Relaxed structures: Fm-3m Au(111) on P-62m NaO(10-10)

11 cells of Au(111) on 3 of NaO(10-10), with [21-3] along [1-213]; the film is strained by +2.9% and −2.7% in the plane and −0.1% along its normal. The learned potential PET-MAD placed the film on the substrate, for up to three pairs of terminations. DFT then relaxed up to 6 Å on each side of the interface, with the rest of the substrate held and the rest of the film rigid, and the same atoms of each slab alone.

The interface (Au55Na72O72), relaxed in r2SCAN+rVV10:
199
Lattice="4.4 6.1055 0 -8.8 6.1055 0 0 0 44.8" pbc="T T F"
Na -2.2 4.462 6.575
Na 2.2 4.462 6.575
Na -2.2 10.568 6.575
Na -0.001 2.004 6.82
O -8.051 6.067 6.775
O -5.159 6.072 6.789
O -3.651 6.067 6.775
O -0.759 6.072 6.789
O 0.749 6.067 6.775
O 3.641 6.072 6.789
Na -4.401 8.11 6.82
Na -0.001 8.11 6.82
O -2.965 3.062 8.343
O -1.442 3.068 8.338
O 1.435 3.062 8.343
O -5.842 9.173 8.338
O -2.965 9.168 8.343
O -1.442 9.173 8.338
Na -6.604 6.925 8.421
Na -2.203 6.925 8.421
Na 2.196 6.925 8.421
Na -4.401 4.878 8.503
Na -0.001 4.878 8.503
Na -4.401 10.984 8.503
Na -0.001 2.133 10.006
Na -4.401 8.239 10.006
Na -0.001 8.239 10.006
O -8.033 6.117 10.223
O -5.167 6.115 10.226
O -3.633 6.117 10.223
O -0.767 6.115 10.226
O 0.767 6.117 10.223
O 3.633 6.115 10.226
Na -2.2 4.172 10.367
Na 2.2 4.172 10.367
Na -2.2 10.277 10.367
Na -6.6 7.222 11.789
Na -2.2 7.222 11.789
Na 2.2 7.222 11.789
O -3.628 3.053 11.961
O -0.772 3.053 11.961
O 0.772 3.053 11.961
O -5.172 9.158 11.961
O -3.628 9.158 11.961
O -0.772 9.158 11.961
Na -4.4 5.189 12.137
Na 0 5.189 12.137
Na -4.4 11.295 12.137
Na 0 1.832 13.723
Na -2.2 3.872 13.723
Na 2.2 3.872 13.723
O -7.362 6.106 13.723
O -5.838 6.106 13.723
O -2.962 6.105 13.723
O -1.438 6.105 13.723
O 1.438 6.105 13.723
O 2.962 6.105 13.723
Na -4.4 7.938 13.723
Na 0 7.938 13.723
Na -2.2 9.977 13.723
Na -4.4 5.189 15.31
Na 0 5.189 15.31
Na -4.4 11.295 15.31
O -3.628 3.053 15.486
O -0.772 3.053 15.486
O 0.772 3.053 15.486
O -5.172 9.158 15.486
O -3.628 9.158 15.486
O -0.772 9.158 15.486
Na -6.6 7.222 15.658
Na -2.2 7.222 15.658
Na 2.2 7.222 15.658
Na -2.2 4.17 17.076
Na 2.2 4.17 17.076
Na -2.2 10.275 17.076
O -8.028 6.106 17.248
O -5.172 6.106 17.248
O -3.628 6.106 17.248
O -0.772 6.105 17.248
O 0.772 6.105 17.248
O 3.628 6.105 17.248
Na 0 2.137 17.424
Na -4.4 8.242 17.424
Na 0 8.242 17.424
O -2.962 3.053 19.011
O -1.438 3.053 19.011
O 1.438 3.053 19.011
Na -4.4 4.885 19.011
Na 0 4.885 19.011
Na -6.6 6.925 19.011
Na -2.2 6.924 19.011
Na 2.2 6.924 19.011
O -5.838 9.158 19.011
O -2.962 9.158 19.011
O -1.438 9.158 19.011
Na -4.4 10.991 19.011
Na 0 2.137 20.598
Na -4.4 8.242 20.598
Na 0 8.242 20.598
O -8.028 6.106 20.773
O -5.172 6.106 20.773
O -3.628 6.106 20.773
O -0.772 6.105 20.773
O 0.772 6.105 20.773
O 3.628 6.105 20.773
Na -2.2 4.17 20.945
Na 2.2 4.17 20.945
Na -2.2 10.275 20.945
Na -6.595 7.233 22.375
Na -2.203 7.22 22.374
Na 2.196 7.237 22.355
O -3.634 3.063 22.536
O -0.776 3.067 22.54
O 0.76 3.065 22.502
O -5.16 9.17 22.5
O -3.625 9.17 22.531
O -0.771 9.161 22.515
Na -0.011 5.19 22.738
Na -4.394 11.301 22.749
Na -4.406 5.186 22.752
Na 0.004 1.801 24.229
Na -4.388 7.921 24.238
Na -0.013 7.891 24.227
Na 2.2 3.95 24.27
O 1.433 6.137 24.321
O 2.948 6.168 24.32
Na -2.213 3.873 24.418
O -7.349 6.138 24.353
O -5.833 6.141 24.355
O -2.966 6.108 24.369
O -1.45 6.083 24.364
Na -2.218 10.046 24.374
O 0.773 3.084 25.833
O -5.157 9.275 25.798
O -0.749 9.166 25.878
Na -4.391 5.143 26.04
Na -0.001 5.14 25.983
Na -4.411 11.361 26.033
O -3.696 2.95 26.055
Na -6.539 7.523 26.146
Na -2.234 7.46 26.146
O -3.724 9.213 26.083
O -0.652 2.961 26.173
Na 2.191 7.365 26.17
Au -0.655 2.824 28.554
Au 2.171 3.321 28.633
Au -2.618 5.114 28.624
Au 0.929 8.474 28.618
Au -3.81 9.899 28.62
Au -5.469 4.475 28.72
Au 2.961 6.071 28.688
Au -7.484 6.595 28.7
Au -4.671 7.156 28.666
Au 0.185 5.692 28.753
Au -1.822 7.788 28.854
Au -0.182 1.227 31.04
Au -2.144 3.418 31.002
Au 0.639 3.962 31.026
Au -6.987 5.068 31.106
Au -4.165 5.633 31.101
Au -1.362 6.162 31.142
Au 1.449 6.775 31.086
Au -6.189 7.857 31.053
Au -3.407 8.423 31.093
Au -0.544 8.986 31.095
Au -5.362 10.618 31.056
Au -1.692 1.837 33.428
Au 1.108 2.391 33.428
Au -3.692 4.057 33.428
Au -0.892 4.612 33.428
Au 1.908 5.167 33.428
Au -5.692 6.277 33.428
Au -2.892 6.832 33.428
Au -0.092 7.387 33.428
Au -4.892 9.052 33.428
Au -2.092 9.607 33.428
Au -4.092 11.827 33.428
Au -3.286 2.401 35.795
Au -0.486 2.955 35.795
Au 2.314 3.511 35.795
Au -5.286 4.621 35.795
Au -2.486 5.176 35.795
Au 0.314 5.731 35.795
Au 3.114 6.286 35.795
Au -7.286 6.841 35.795
Au -4.486 7.396 35.795
Au -1.686 7.951 35.795
Au -3.686 10.171 35.795
Au -0.077 1.306 38.22
Au -2.077 3.526 38.22
Au 0.723 4.082 38.22
Au -6.877 5.192 38.22
Au -4.077 5.747 38.22
Au -1.277 6.302 38.22
Au 1.523 6.857 38.22
Au -6.077 7.967 38.22
Au -3.277 8.522 38.22
Au -0.477 9.077 38.22
Au -5.277 10.742 38.22

The strained slab of Fm-3m Au(111) alone (Au55), relaxed in r2SCAN+rVV10:
55
Lattice="4.4 6.1055 0 -8.8 6.1055 0 0 0 23.04" pbc="T T F"
Au -0.649 2.764 6.758
Au 2.151 3.32 6.758
Au -5.448 4.43 6.756
Au -2.648 4.985 6.757
Au 0.152 5.54 6.758
Au 2.952 6.095 6.757
Au -7.448 6.65 6.758
Au -4.648 7.205 6.757
Au -1.849 7.761 6.757
Au 0.951 8.315 6.757
Au -3.848 9.981 6.758
Au -0.208 1.162 9.17
Au -2.209 3.383 9.169
Au 0.591 3.938 9.17
Au -7.008 5.048 9.169
Au -4.208 5.602 9.17
Au -1.409 6.158 9.169
Au 1.392 6.713 9.169
Au -6.208 7.823 9.17
Au -3.409 8.378 9.169
Au -0.61 8.933 9.169
Au -5.409 10.598 9.169
Au -1.77 1.775 11.524
Au 1.03 2.33 11.524
Au -3.77 3.995 11.524
Au -0.97 4.55 11.524
Au 1.83 5.105 11.524
Au -5.77 6.215 11.524
Au -2.97 6.77 11.524
Au -0.17 7.325 11.524
Au -4.97 8.99 11.524
Au -2.17 9.545 11.524
Au -4.17 11.765 11.524
Au -3.364 2.339 13.892
Au -0.564 2.894 13.892
Au 2.236 3.449 13.892
Au -5.364 4.559 13.892
Au -2.564 5.114 13.892
Au 0.236 5.669 13.892
Au 3.036 6.224 13.892
Au -7.364 6.779 13.892
Au -4.564 7.334 13.892
Au -1.764 7.889 13.892
Au -3.764 10.109 13.892
Au -0.155 1.244 16.317
Au -2.155 3.465 16.317
Au 0.645 4.02 16.317
Au -6.955 5.13 16.317
Au -4.155 5.685 16.317
Au -1.355 6.24 16.317
Au 1.445 6.795 16.317
Au -6.155 7.905 16.317
Au -3.355 8.46 16.317
Au -0.555 9.015 16.317
Au -5.355 10.68 16.317
